Relaxed structures: amorphous Ge37Ga15Se48

A learned potential made each cell by melting and quenching, and set its density. DFT then relaxed only the atoms.

A cell of the glass (Ga12Ge30Se39), relaxed in r2SCAN-D3:
81
Lattice="12.8847 0 0 0 12.8847 0 0 0 12.8847" pbc="T T T"
Ge 9.781 1.055 0.221
Ge 6.109 0.379 0.779
Se 4.321 10.72 0.896
Se 12.562 8.488 1.248
Se 11.704 2.225 1.284
Se 7.661 8.736 1.385
Se 10.343 5.667 1.477
Ge 8.058 6.42 1.459
Ge 7.929 2.029 1.596
Se 0.945 12.186 1.99
Ge 2.163 2.73 2.212
Ga 9.77 3.475 2.349
Se 10.061 11.095 2.264
Ge 1.467 6.437 2.497
Ga 12.325 10.383 2.603
Se 4.009 1.141 2.993
Se 3.473 4.676 3.112
Ge 3.255 11.507 3.071
Ga 12.403 0.867 3.271
Se 7.067 5.409 3.352
Ge 4.98 7.546 3.39
Se 2.576 8.579 3.514
Ge 6.903 9.375 3.677
Ge 8.081 0.804 3.794
Se 6.459 11.759 3.833
Ge 10.316 12.716 4.014
Se 10.397 7.512 4.411
Se 0.923 2.465 4.469
Se 10.066 3.54 4.808
Ga 8.966 5.703 4.855
Se 0.443 6.016 4.917
Ge 8.923 9.18 5.111
Se 12.61 10.293 5.07
Ga 3.013 1.27 5.223
Ga 2.681 5.181 5.359
Ga 1.082 8.268 5.437
Ge 7.748 2.559 5.644
Se 4.73 6.45 5.706
Ge 10.345 11.063 5.798
Se 2.402 12.241 6.434
Se 4.676 2.457 6.499
Se 11.581 1.371 6.915
Se 7.887 5.873 7.068
Ge 7.941 8.317 7.184
Se 5.863 9.571 7.188
Ge 3.102 3.943 7.47
Ga 4.236 7.855 7.567
Ga 0.771 0.507 7.736
Se 8.015 0.856 7.701
Se 1.884 8.466 7.735
Ge 10.201 12.618 7.829
Se 11.683 5.766 7.949
Se 1.167 2.87 8.545
Ge 11.33 9.548 8.733
Ge 9.586 5.981 9.089
Ga 0.509 6.854 9.21
Ge 5.711 11.682 9.336
Se 4.013 0.787 9.434
Se 9.014 8.503 9.35
Se 5.303 6.733 9.462
Ge 4.035 4.67 9.638
Se 0.505 11.995 9.682
Ge 10.964 11.698 9.96
Ga 7.748 1.695 10.07
Se 3.874 10.197 10.206
Ge 5.374 2.614 10.373
Ge 2.054 5.65 10.739
Se 12.276 8.329 10.765
Ge 0.442 2.21 10.927
Se 9.797 2.564 11.004
Se 7.358 12.499 11.359
Ge 2.621 0.781 11.492
Ge 5.062 8.332 11.562
Ge 9.719 5.136 11.663
Ge 2.657 11.175 12.126
Se 0.823 4.316 12.202
Se 7.352 5.526 12.247
Ge 9.729 11.578 12.23
Ga 1.122 9.187 12.345
Se 2.871 7.313 12.382
Se 4.533 2.164 12.628

A cell of the glass (Ga12Ge29Se38), relaxed in r2SCAN-D3:
79
Lattice="12.7762 0 0 0 12.7762 0 0 0 12.7762" pbc="T T T"
Ga 3.119 3.042 0.149
Ge 6.433 1.185 0.268
Se 6.722 5.346 0.543
Ge 7.941 3.213 0.671
Se 11.184 9.589 0.832
Ge 12.468 11.586 1.012
Se 10.876 0.575 1.143
Ge 0.819 5.813 1.079
Se 3.364 5.235 1.176
Ge 5.254 8.697 1.294
Ge 9.267 11.398 1.75
Se 4.033 10.891 1.895
Ge 4.828 0.456 1.99
Se 2.778 1.667 2.067
Ge 10.049 3.559 2.171
Se 7.301 8.861 2.58
Se 0.373 3.932 2.911
Se 9.254 5.835 3.143
Ge 6.745 6.511 3.13
Se 0.725 11.307 3.147
Ge 0.687 7.256 3.244
Ga 12.121 9.322 3.161
Ga 12.698 1.069 3.452
Ge 2.997 4.106 3.477
Se 7.851 0.1 3.812
Se 5.939 3.449 3.883
Ge 5.677 1.053 4.177
Ga 9.318 2.102 4.204
Se 2.908 7.378 4.212
Ge 12.438 5.465 4.621
Se 10.088 9.484 4.641
Ga 10.088 5.25 5.319
Se 11.001 0.711 5.5
Se 2.117 1.645 5.545
Ge 5.875 10.088 5.66
Ga 9.715 11.558 5.917
Se 6.74 6.719 6.044
Ge 4.292 0.838 6.218
Ga 6.588 4.282 6.152
Se 8.87 3.423 6.392
Ga 2.097 7.266 6.432
Se 3.781 11.214 6.459
Se 0.893 5.194 6.685
Ga 11.209 8.783 6.671
Se 0.777 9.322 6.667
Se 7.471 11.656 6.941
Se 10.134 6.751 7.284
Ge 0.949 0.671 7.492
Ge 5.682 8.327 7.53
Se 5.184 3.845 8.017
Se 10.611 10.623 8.17
Se 3.659 7.168 8.322
Ge 5.272 1.388 8.467
Se 12.489 2.707 8.536
Ga 11.715 5.373 8.614
Ga 3.075 11.267 8.883
Ge 8.339 10.59 8.983
Ge 0.77 10.3 9.093
Se 2.84 0.948 9.178
Ge 1.782 3.863 9.642
Ge 6.89 8.671 9.748
Ge 1.939 8.298 9.918
Se 8.163 6.676 10.012
Se 0.645 6.247 10.17
Se 8.627 12.479 10.376
Ge 6.234 4.787 10.628
Ge 10.57 4.202 10.73
Se 4.677 11.376 10.836
Ge 11.811 1.87 10.865
Se 8.268 3.188 10.88
Se 4.923 2.338 11.498
Se 0.904 3.248 11.926
Ge 6.255 9.787 11.924
Se 1.116 12.098 11.999
Se 2.645 8.309 12.18
Ge 8.517 7.052 12.487
Ga 2.974 10.681 12.45
Ge 7.71 11.787 12.476
Se 10.58 5.716 12.595

A cell of the glass (Ga12Ge30Se39), relaxed in r2SCAN-D3:
81
Lattice="12.8847 0 0 0 12.8847 0 0 0 12.8847" pbc="T T T"
Se 11.902 3.885 0.208
Ge 10.571 10.337 0.19
Se 9.619 1.286 0.415
Se 6.921 12.046 0.825
Ge 3.732 5.356 0.929
Ga 1.135 3.115 1.224
Se 2.559 7.476 1.173
Se 0.775 0.641 1.262
Ge 9.197 12 1.441
Se 7.879 4.412 1.807
Ge 11.034 8.713 2.044
Ga 10.328 4.224 2.174
Se 4.672 1.825 2.492
Ge 11.543 6.324 2.699
Ge 6.901 8.447 2.744
Se 3.806 11.129 2.727
Ge 6.168 10.852 2.755
Ga 3.764 3.998 3.016
Se 0.26 9.535 2.959
Ge 1.124 6.978 3.265
Se 1.39 3.916 3.475
Se 9.222 9.251 3.589
Ge 6.754 2.814 3.826
Ge 3.169 0.273 3.924
Ge 0.537 0.929 3.877
Ga 9.504 11.694 3.9
Se 10.466 2.68 4.032
Se 7.136 12.117 4.656
Ge 3.261 8.474 4.779
Se 5.152 4.631 4.853
Ge 11.753 11.895 4.932
Se 10.7 6.561 4.994
Se 5.976 8.274 5.045
Ge 12.841 9.594 5.508
Ga 10.104 4.321 5.734
Ge 0.272 6.786 5.971
Se 2.18 10.463 6.001
Ge 4.008 0.483 6.296
Ge 3.909 3.042 6.378
Ge 6.235 10.395 6.394
Se 7.98 5.017 6.521
Ge 1.427 3.659 6.708
Se 2.987 6.937 6.792
Se 10.89 0.134 6.903
Se 1.506 0.975 6.894
Se 8.601 9.592 6.994
Ge 7.306 2.776 7.212
Se 11.065 3.368 7.966
Ga 9.757 11.416 8.186
Se 12.426 6.868 8.426
Ge 1.849 8.441 8.357
Se 5.197 3.574 8.472
Se 6.1 7.197 8.652
Se 6.278 12.608 8.659
Ge 8.114 8.379 9.072
Ge 8.891 3.244 9.194
Se 1.681 3.764 9.225
Se 11.496 9.982 9.209
Ga 1.386 1.36 9.308
Ge 12.256 4.74 9.732
Ga 5.18 1.521 9.775
Ge 3.278 10.834 9.953
Ge 8.245 12.185 9.964
Ge 10.466 7.827 10.166
Se 2.628 6.915 10.339
Se 12.153 0.574 10.451
Ga 4.902 7.598 10.645
Se 3.154 0.501 10.73
Se 8.826 5.109 10.721
Ge 7.436 10.056 10.784
Ge 8.641 1.452 11.012
Ga 12.215 11.04 11.249
Se 5.095 9.855 11.605
Se 6.408 2.121 11.859
Se 1.604 10.374 11.901
Ge 1.04 7.847 12.018
Ga 7.223 4.409 12.328
Se 8.839 8.825 12.319
Se 2.647 3.803 12.397
Se 5.657 6.289 12.64
Ga 11.938 1.483 12.704

A cell of the glass (Ga12Ge30Se38), relaxed in r2SCAN-D3:
80
Lattice="12.8251 0 0 0 12.8251 0 0 0 12.8251" pbc="T T T"
Ge 7.919 6.304 0.179
Ga 4.628 4.006 0.41
Ge 2.541 0.263 0.563
Ga 10.59 8.731 0.737
Se 11.413 1.992 0.863
Ge 0.458 4.012 1.174
Ga 9.062 2.635 1.311
Se 2.828 2.71 1.338
Ge 9.922 12.141 1.563
Se 11.362 6.8 1.914
Se 7.767 0.665 1.968
Se 5.713 5.442 2.148
Se 1.843 6.613 2.198
Ge 3.187 9.79 2.257
Se 8.779 9.815 2.263
Ge 9.1 6.355 2.436
Se 4.028 12.199 2.427
Se 0.467 12.8 2.859
Se 9.131 4.017 3.326
Ga 3.953 6.663 3.419
Se 12.753 3.584 3.562
Ge 1.026 10.493 3.658
Ge 11.025 12.649 3.852
Se 4.61 8.826 4.029
Ga 6.792 4.368 4.094
Ge 2.583 0.647 4.214
Ge 1.121 5.484 4.159
Ga 7.512 1.04 4.392
Ge 9.41 9.435 4.624
Se 5.641 2.446 4.753
Ge 9.004 7.021 4.821
Ge 11.616 10.413 4.795
Se 3.273 4.964 5.103
Ge 9.796 1.468 5.308
Se 6.386 11.8 5.292
Se 2.345 11.252 5.641
Se 6.968 6.155 5.726
Se 0.021 6.822 5.766
Ge 10.68 5.858 6.251
Ga 8.334 10.886 6.375
Se 0.624 1.406 6.455
Ge 4.867 0.176 6.911
Ge 10.679 3.347 6.857
Se 12.064 10.125 7.098
Se 9.922 12.674 7.138
Ge 0.712 12.008 7.332
Ge 2.134 4.842 7.468
Ge 5.754 8.311 7.69
Ge 0.094 3.061 8.18
Se 10.215 7.232 8.158
Se 2.936 7.142 8.304
Se 4.232 10.682 8.37
Se 8.79 3.416 8.511
Se 7.862 9.787 8.513
Se 3.756 3.523 8.743
Se 6.366 0.825 8.868
Ga 8.749 0.984 8.859
Se 6.482 6.581 9.488
Ga 6.278 11.321 9.494
Ga 4.259 5.584 9.68
Ge 1.07 8.204 9.73
Ge 0.545 12.001 9.818
Se 0.55 1.546 10.348
Ga 10.899 6.247 10.262
Ge 2.892 11.498 10.422
Ge 11.194 10.712 10.471
Ge 9.981 3.987 10.58
Se 9.636 0.092 10.929
Se 0.369 6.233 10.939
Ga 11.164 1.959 11.284
Ge 4.281 0.425 11.502
Se 2.685 9.379 11.518
Se 9.361 7.779 11.629
Se 6.144 2.951 11.729
Ge 5.982 7.364 11.819
Se 6.082 11.475 11.894
Se 3.85 6.044 12.048
Ge 8.229 3.97 12.303
Se 12.115 10.34 12.744
Ge 4.89 9.448 12.786

A cell of the glass (Ga12Ge29Se38), relaxed in r2SCAN-D3:
79
Lattice="12.7762 0 0 0 12.7762 0 0 0 12.7762" pbc="T T T"
Se 5.644 9.099 0.032
Ga 11.462 8.312 0.179
Se 11.823 3.791 0.272
Ge 3.602 10.453 0.284
Ga 9.618 4.802 0.384
Se 10.136 10.313 0.687
Se 0.075 0.124 1.021
Ge 10.797 1.598 1.036
Se 5.707 5.846 1.446
Ge 7.64 1.578 1.649
Ga 3.45 1.87 2.017
Se 2.305 3.969 1.99
Se 12.672 7.533 2.036
Ge 6.064 8.079 2.259
Ge 11.627 11.313 2.423
Ge 2.817 10.485 2.648
Se 9.541 5.409 2.748
Ge 12.2 4.554 2.841
Se 5.626 2.495 2.866
Ge 0.491 9.593 3.115
Ge 8.373 8.306 3.223
Ge 9.065 3.051 3.338
Ge 4.237 4.777 3.328
Se 7.537 10.958 3.433
Ge 2.727 0.012 3.542
Se 11.363 2.264 3.634
Ge 4.17 8.763 3.806
Ge 9.804 11.837 4.161
Se 2.561 7.04 4.382
Se 7.209 6.666 4.746
Ge 0.597 0.211 4.859
Se 4.627 0.352 5.299
Se 10.286 9.777 5.381
Ga 6.261 11.343 5.436
Ge 0.009 9.046 5.556
Se 8.286 2.816 5.689
Se 2.676 3.696 5.729
Ga 9.277 0.615 6.066
Se 4.803 9.493 6.075
Se 11.562 4.951 6.246
Ge 5.184 3.651 6.434
Se 1.161 11.108 6.531
Ga 2.796 5.984 6.585
Ga 6.362 7.644 6.693
Ge 1.316 1.861 6.828
Ge 9.209 4.934 6.91
Se 7.613 12.041 7.334
Se 11.222 1.128 7.427
Ge 3.446 0.538 7.516
Ge 11.706 7.07 7.499
Ga 9.071 10.074 7.532
Se 4.913 5.944 7.774
Se 1.329 7.043 8.204
Ga 12.335 11.858 8.18
Se 7.924 8.194 8.378
Se 5.108 2.146 8.544
Se 10.808 10.315 9.113
Se 3.542 9.42 9.345
Se 9.53 4.028 9.381
Ge 3.62 11.754 9.499
Se 1.999 3.653 9.581
Ge 11.359 2.399 9.693
Ga 10.987 6.065 9.822
Se 1.176 12.431 10.032
Ge 0.951 5.832 10.38
Ge 4.312 3.601 10.534
Ge 7.753 1.578 10.692
Se 0.081 8.895 11.073
Se 10.148 0.865 11.162
Ge 1.059 1.94 11.25
Ga 2.45 9.004 11.507
Ge 11.722 11.422 11.614
Ga 4.61 12.295 11.717
Ge 5.264 6.665 11.828
Se 9.749 6.872 11.882
Se 6.958 12.426 12.023
Se 2.761 6.652 12.062
Se 3.61 1.676 12.217
Se 7.71 3.377 12.643

A cell of the glass (Ga12Ge30Se39), relaxed in r2SCAN-D3:
81
Lattice="12.8847 0 0 0 12.8847 0 0 0 12.8847" pbc="T T T"
Ge 0.426 10.849 0.005
Se 3.371 2.273 0.416
Se 4.299 11.224 0.511
Ge 3.709 4.757 0.902
Se 8.041 4.242 1.14
Se 11.88 9.263 1.184
Se 10.155 1.315 1.337
Ge 0.824 12.723 1.587
Se 2.603 7.878 1.717
Ge 7.689 0.873 1.797
Ge 8.487 11.224 1.996
Se 12.818 3.973 2.153
Ge 1.866 2.062 2.438
Se 6.933 9.463 2.73
Ge 11.513 12.609 2.667
Ga 0.74 8.967 2.837
Ge 4.342 10.138 2.936
Ge 10.635 3.119 3.132
Ge 10.592 10.352 3.167
Ge 5.238 5.847 3.275
Se 1.658 11.19 3.314
Se 4.456 1.525 3.847
Se 2.895 5.088 3.985
Se 6.734 4.006 4.28
Se 12.681 7.495 4.511
Se 11.398 1.121 4.644
Ge 4.887 12.218 4.573
Se 9.076 7.229 4.77
Ge 7.3 8.841 5.034
Ge 5.459 7.259 5.333
Se 7.335 12.447 5.355
Ga 1.924 6.693 5.453
Se 3.464 8.583 5.546
Ge 4.568 3.428 5.68
Ga 7.991 5.265 5.915
Ge 1.274 11.021 6.054
Ga 0.359 0.519 6.246
Ge 10.872 7.996 6.401
Se 10.486 10.387 6.413
Se 1.948 2.454 6.483
Se 9.91 3.994 6.495
Ge 8.064 10.497 6.708
Se 3.676 11.728 6.725
Ge 7.615 1.627 6.879
Se 6.159 6.065 7.289
Ga 3.411 0.977 7.782
Se 1.261 6.435 7.774
Se 5.411 2.206 7.914
Se 11.928 0.703 8.297
Ga 1.291 4.013 8.361
Ge 2.949 8.496 8.382
Se 0.884 9.963 8.483
Se 8.496 0.321 8.808
Ge 10.343 4.584 8.77
Ge 11.237 6.98 8.977
Ga 12.159 3.002 9.228
Ge 8.181 10.707 9.261
Ga 0.515 12.145 9.563
Se 8.843 7.729 9.76
Se 5.765 10.607 9.799
Se 3.131 4.134 9.978
Ge 6.336 7.134 10.028
Se 2.674 0.293 10.062
Ge 8.727 3.796 10.407
Se 6.424 4.529 10.35
Ge 9.095 1.25 11.024
Se 3.346 7.99 11.015
Se 11.831 11.407 11.186
Ga 2.09 2.356 11.268
Se 12.578 2.356 11.585
Se 0.124 6.297 11.666
Ge 2.457 5.79 11.799
Ga 6.356 11.348 11.953
Se 6.851 0.892 12.247
Ge 8.911 7.565 12.234
Ge 9.604 4.899 12.423
Se 6.506 7.451 12.641
Se 8.549 10.445 12.597
Ga 12.006 4.44 12.822
Ga 6.038 5.011 12.777
Ge 2.615 9.476 12.815
